Relaxed structures: C2/m NbSb2(20-1) on Fm-3m Al(111)

6 cells of NbSb2(20-1) on 24 of Al(111), with [010] along [01-1]; the film is strained by +2.5% and +0.0% in the plane and −0.5% along its normal. The learned potential PET-MAD placed the film on the substrate, for up to three pairs of terminations. DFT then relaxed up to 6 Å on each side of the interface, with the rest of the substrate held and the rest of the film rigid, and the same atoms of each slab alone.

The interface (144 Al, 36 Nb and 72 Sb atoms), relaxed in r2SCAN+rVV10:
252
Lattice="-5.6254 -9.7434 0 12.6571 -7.3076 0 0 0 40.32" pbc="T T F"
Al 4.217 -13.812 6.731
Al 7.03 -13.812 6.731
Al -0.002 -11.376 6.731
Al 2.811 -11.376 6.731
Al 5.624 -11.376 6.731
Al 8.436 -11.376 6.731
Al -4.221 -8.941 6.731
Al -1.408 -8.941 6.731
Al 1.405 -8.941 6.731
Al 4.217 -8.941 6.731
Al 7.03 -8.941 6.731
Al 9.843 -8.941 6.731
Al -2.814 -6.505 6.731
Al -0.002 -6.505 6.731
Al 2.811 -6.505 6.731
Al 5.624 -6.505 6.731
Al 8.436 -6.505 6.731
Al 11.249 -6.505 6.731
Al -1.408 -4.069 6.731
Al 1.405 -4.069 6.731
Al 4.217 -4.069 6.731
Al 7.03 -4.069 6.731
Al -0.002 -1.633 6.731
Al 2.811 -1.633 6.731
Al 7.033 -15.431 9.049
Al 2.814 -12.995 9.049
Al 5.627 -12.995 9.049
Al 8.44 -12.995 9.049
Al -1.405 -10.56 9.049
Al 1.408 -10.559 9.049
Al 4.221 -10.56 9.049
Al 7.033 -10.56 9.049
Al 9.846 -10.559 9.049
Al -2.811 -8.124 9.049
Al 0.002 -8.124 9.049
Al 2.814 -8.124 9.049
Al 5.627 -8.124 9.049
Al 8.44 -8.124 9.049
Al 11.252 -8.124 9.049
Al -1.405 -5.688 9.049
Al 1.408 -5.688 9.049
Al 4.221 -5.688 9.049
Al 7.033 -5.688 9.049
Al 9.846 -5.688 9.049
Al 0.002 -3.252 9.049
Al 2.814 -3.252 9.049
Al 5.627 -3.252 9.049
Al 1.408 -0.816 9.049
Al 5.625 -14.615 11.346
Al 1.406 -12.179 11.346
Al 4.219 -12.179 11.346
Al 7.032 -12.179 11.346
Al -2.813 -9.744 11.346
Al 0 -9.743 11.346
Al 2.813 -9.743 11.346
Al 5.625 -9.743 11.346
Al 8.438 -9.744 11.346
Al -4.219 -7.308 11.346
Al -1.406 -7.308 11.346
Al 1.406 -7.308 11.346
Al 4.219 -7.308 11.346
Al 7.032 -7.308 11.346
Al 9.844 -7.308 11.346
Al -2.813 -4.872 11.346
Al 0 -4.872 11.346
Al 2.813 -4.872 11.346
Al 5.625 -4.872 11.346
Al 8.438 -4.872 11.346
Al -1.406 -2.436 11.346
Al 1.406 -2.436 11.346
Al 4.219 -2.436 11.346
Al 0 0 11.346
Al 4.219 -13.803 13.642
Al 7.032 -13.803 13.642
Al 0 -11.367 13.642
Al 2.813 -11.367 13.642
Al 5.625 -11.367 13.642
Al 8.438 -11.367 13.642
Al -4.219 -8.932 13.642
Al -1.406 -8.931 13.642
Al 1.406 -8.931 13.642
Al 4.219 -8.931 13.642
Al 7.032 -8.931 13.642
Al 9.844 -8.931 13.642
Al -2.813 -6.496 13.642
Al 0 -6.496 13.642
Al 2.813 -6.496 13.642
Al 5.625 -6.496 13.642
Al 8.438 -6.496 13.642
Al 11.251 -6.496 13.642
Al -1.406 -4.06 13.642
Al 1.406 -4.06 13.642
Al 4.219 -4.06 13.642
Al 7.032 -4.06 13.642
Al 0 -1.624 13.642
Al 2.813 -1.624 13.642
Al 7.024 -15.42 15.907
Al 8.442 -12.989 15.914
Al 1.403 -10.551 15.911
Al 9.846 -10.555 15.928
Al 2.813 -8.12 15.928
Al 11.246 -8.118 15.911
Al 4.219 -5.688 15.914
Al 5.615 -3.244 15.907
Al 2.828 -13.001 16.035
Al 5.604 -12.966 15.966
Al -4.203 -10.563 16.035
Al 4.237 -10.568 16.003
Al -1.438 -10.536 15.963
Al 7.038 -10.547 15.98
Al -2.797 -8.131 16.023
Al -0.006 -8.1 15.982
Al 5.653 -8.133 15.98
Al 8.418 -8.123 15.981
Al -1.38 -5.7 15.979
Al 1.402 -5.693 15.98
Al 7.05 -5.69 16.024
Al 9.812 -5.665 15.963
Al 0.02 -3.256 16.003
Al 2.78 -3.241 15.966
Al 9.848 -12.165 18.139
Al 4.208 -7.317 18.14
Al 5.638 -14.611 18.177
Al 8.416 -14.577 18.178
Al 1.38 -12.157 18.175
Al 7.047 -12.172 18.231
Al 0.014 -9.743 18.19
Al 2.799 -9.707 18.175
Al 11.212 -9.749 18.176
Al 9.851 -7.319 18.19
Al 12.625 -7.295 18.175
Al 2.814 -4.887 18.229
Al 5.581 -4.87 18.178
Al 4.223 -2.447 18.177
Al 8.43 -9.738 18.331
Al 1.398 -7.302 18.335
Al 5.655 -9.727 18.392
Al 0 -4.906 18.393
Al 4.269 -12.125 18.537
Al 7.01 -7.367 18.463
Al -1.365 -7.258 18.461
Al 1.386 -2.504 18.539
Al -2.784 -9.726 18.586
Al 8.439 -4.902 18.587
Sb 3.897 -9.026 20.706
Sb -1.476 -3.718 20.707
Sb 2.06 -12.29 20.78
Sb 7.48 -11.113 20.813
Sb 0.17 -9.074 20.848
Sb 9.356 -7.774 20.849
Sb -3.352 -7.019 20.75
Sb 2.121 -5.777 20.814
Sb 5.818 -5.753 20.752
Sb 0.431 -0.496 20.781
Sb 5.543 -14.31 20.877
Sb 3.921 -2.503 20.877
Nb 6.638 -8.427 21.515
Nb -0.624 -6.393 21.513
Nb 4.741 -11.663 21.607
Nb 1.228 -3.13 21.61
Nb -2.538 -9.625 21.668
Nb 8.481 -5.154 21.669
Nb 9.482 -12.229 22.723
Nb 4.089 -6.955 22.724
Nb 7.594 -15.471 22.773
Nb 2.208 -10.194 22.75
Nb 11.346 -8.979 22.751
Nb 5.953 -3.698 22.774
Sb 6.735 -12.801 23.328
Sb -0.529 -10.777 23.345
Sb 8.594 -9.559 23.303
Sb 1.332 -7.52 23.303
Sb 10.484 -6.317 23.345
Sb 3.212 -4.289 23.329
Sb 3.072 -12.85 23.723
Sb 4.942 -9.602 23.679
Sb -2.315 -7.566 23.699
Sb 6.81 -6.376 23.7
Sb -0.456 -4.336 23.68
Sb 1.423 -1.091 23.723
Sb 7.769 -15.57 25.7
Sb 9.644 -12.322 25.7
Sb 2.378 -10.292 25.7
Sb 11.519 -9.074 25.7
Sb 4.253 -7.044 25.7
Sb 6.128 -3.796 25.7
Sb 5.968 -12.377 26.024
Sb -1.298 -10.347 26.024
Sb 7.843 -9.129 26.024
Sb 0.577 -7.099 26.024
Sb 9.718 -5.881 26.024
Sb 2.452 -3.852 26.024
Nb 3.234 -12.953 26.642
Nb 5.11 -9.705 26.642
Nb -2.157 -7.676 26.642
Nb 6.985 -6.458 26.642
Nb -0.281 -4.428 26.642
Nb 1.594 -1.18 26.642
Nb 7.966 -13.517 27.792
Nb 0.7 -11.487 27.792
Nb 9.841 -10.269 27.792
Nb 2.575 -8.239 27.792
Nb 11.716 -7.021 27.792
Nb 4.45 -4.992 27.792
Sb 5.228 -14.1 28.414
Sb 7.103 -10.852 28.414
Sb -0.163 -8.822 28.414
Sb 8.978 -7.604 28.414
Sb 1.712 -5.574 28.414
Sb 3.587 -2.326 28.414
Sb 3.428 -10.901 28.736
Sb -3.838 -8.871 28.736
Sb 5.303 -7.653 28.736
Sb -1.963 -5.623 28.736
Sb 7.179 -4.405 28.736
Sb -0.088 -2.376 28.736
Sb 8.117 -13.606 30.714
Sb 0.851 -11.576 30.714
Sb 9.992 -10.359 30.714
Sb 2.726 -8.329 30.714
Sb 11.867 -7.111 30.714
Sb 4.601 -5.081 30.714
Sb 4.438 -13.65 31.095
Sb 6.313 -10.402 31.095
Sb -0.953 -8.373 31.095
Sb 8.188 -7.155 31.095
Sb 0.922 -5.125 31.095
Sb 2.797 -1.877 31.095
Nb 3.584 -10.991 31.635
Nb -3.682 -8.961 31.635
Nb 5.459 -7.743 31.635
Nb -1.807 -5.713 31.635
Nb 7.334 -4.495 31.635
Nb 0.068 -2.465 31.635
Nb 6.464 -14.818 32.729
Nb 8.339 -11.57 32.729
Nb 1.073 -9.54 32.729
Nb 10.214 -8.322 32.729
Nb 2.948 -6.292 32.729
Nb 4.823 -3.044 32.729
Sb 5.587 -12.146 33.514
Sb -1.679 -10.116 33.514
Sb 7.462 -8.898 33.514
Sb 0.196 -6.868 33.514
Sb 9.337 -5.65 33.514
Sb 2.071 -3.62 33.514
Sb 1.859 -12.158 33.755
Sb 3.734 -8.91 33.755
Sb -3.532 -6.88 33.755
Sb 5.609 -5.662 33.755
Sb -1.657 -3.632 33.755
Sb 0.218 -0.385 33.755

The strained slab of C2/m NbSb2(20-1) alone (36 Nb and 72 Sb atoms), relaxed in r2SCAN+rVV10:
108
Lattice="-5.6254 -9.7434 0 12.6571 -7.3076 0 0 0 26.88" pbc="T T F"
Sb 2.035 -12.264 6.915
Sb 3.91 -9.016 6.914
Sb -3.356 -6.986 6.914
Sb 5.785 -5.768 6.914
Sb -1.481 -3.738 6.914
Sb 0.394 -0.49 6.914
Sb 5.57 -14.304 7.06
Sb 7.445 -11.057 7.059
Sb 0.179 -9.027 7.059
Sb 9.32 -7.809 7.059
Sb 2.054 -5.779 7.06
Sb 3.929 -2.531 7.06
Nb 4.7 -11.638 7.875
Nb -2.566 -9.608 7.875
Nb 6.576 -8.39 7.875
Nb -0.69 -6.36 7.875
Nb 8.451 -5.142 7.875
Nb 1.185 -3.112 7.875
Nb 7.621 -15.489 8.985
Nb 9.496 -12.241 8.985
Nb 2.229 -10.211 8.985
Nb 11.371 -8.993 8.985
Nb 4.105 -6.963 8.985
Nb 5.98 -3.715 8.985
Sb 6.734 -12.812 9.485
Sb -0.532 -10.782 9.485
Sb 8.609 -9.564 9.485
Sb 1.343 -7.534 9.485
Sb 10.485 -6.316 9.485
Sb 3.219 -4.286 9.485
Sb 3.064 -12.858 9.928
Sb 4.939 -9.61 9.928
Sb -2.327 -7.58 9.928
Sb 6.814 -6.362 9.928
Sb -0.452 -4.332 9.928
Sb 1.423 -1.085 9.928
Sb 7.779 -15.578 11.923
Sb 9.654 -12.331 11.923
Sb 2.388 -10.301 11.923
Sb 11.529 -9.083 11.923
Sb 4.263 -7.053 11.923
Sb 6.138 -3.805 11.923
Sb 5.978 -12.386 12.247
Sb -1.289 -10.356 12.247
Sb 7.853 -9.138 12.247
Sb 0.587 -7.108 12.247
Sb 9.728 -5.89 12.247
Sb 2.462 -3.86 12.247
Nb 3.244 -12.962 12.865
Nb 5.119 -9.714 12.865
Nb -2.147 -7.684 12.865
Nb 6.994 -6.466 12.865
Nb -0.272 -4.436 12.865
Nb 1.603 -1.189 12.865
Nb 7.976 -13.526 14.015
Nb 0.71 -11.496 14.015
Nb 9.851 -10.278 14.015
Nb 2.585 -8.248 14.015
Nb 11.726 -7.03 14.015
Nb 4.46 -5 14.015
Sb 5.237 -14.108 14.637
Sb 7.113 -10.86 14.637
Sb -0.154 -8.831 14.637
Sb 8.988 -7.613 14.637
Sb 1.722 -5.583 14.637
Sb 3.597 -2.335 14.637
Sb 3.438 -10.91 14.959
Sb -3.828 -8.88 14.959
Sb 5.313 -7.662 14.959
Sb -1.953 -5.632 14.959
Sb 7.188 -4.414 14.959
Sb -0.078 -2.384 14.959
Sb 8.126 -13.615 16.937
Sb 0.86 -11.585 16.937
Sb 10.001 -10.367 16.937
Sb 2.735 -8.337 16.937
Sb 11.876 -7.119 16.937
Sb 4.61 -5.09 16.937
Sb 4.447 -13.659 17.318
Sb 6.322 -10.411 17.318
Sb -0.944 -8.381 17.318
Sb 8.197 -7.163 17.318
Sb 0.931 -5.133 17.318
Sb 2.806 -1.885 17.318
Nb 3.593 -11 17.858
Nb -3.673 -8.97 17.858
Nb 5.468 -7.752 17.858
Nb -1.798 -5.722 17.858
Nb 7.343 -4.504 17.858
Nb 0.077 -2.474 17.858
Nb 6.474 -14.826 18.952
Nb 8.349 -11.578 18.952
Nb 1.083 -9.549 18.952
Nb 10.224 -8.331 18.952
Nb 2.958 -6.301 18.952
Nb 4.833 -3.053 18.952
Sb 5.596 -12.155 19.737
Sb -1.67 -10.125 19.737
Sb 7.471 -8.907 19.737
Sb 0.205 -6.877 19.737
Sb 9.347 -5.659 19.737
Sb 2.08 -3.629 19.737
Sb 1.868 -12.167 19.978
Sb 3.743 -8.919 19.978
Sb -3.523 -6.889 19.978
Sb 5.618 -5.671 19.978
Sb -1.648 -3.641 19.978
Sb 0.228 -0.393 19.978
